Relaxed crystal structures

NdBiO3 (R3c), relaxed in r2SCAN:
{"group": "R3c", "cell": {"a": 6.251, "c": 14.949}, "sites": [["Nd", "6a", 0, 0, 0], ["Bi", "6a", 0, 0, 0.2193], ["O", "18b", 0.023, 0.2764, 0.1217]]}
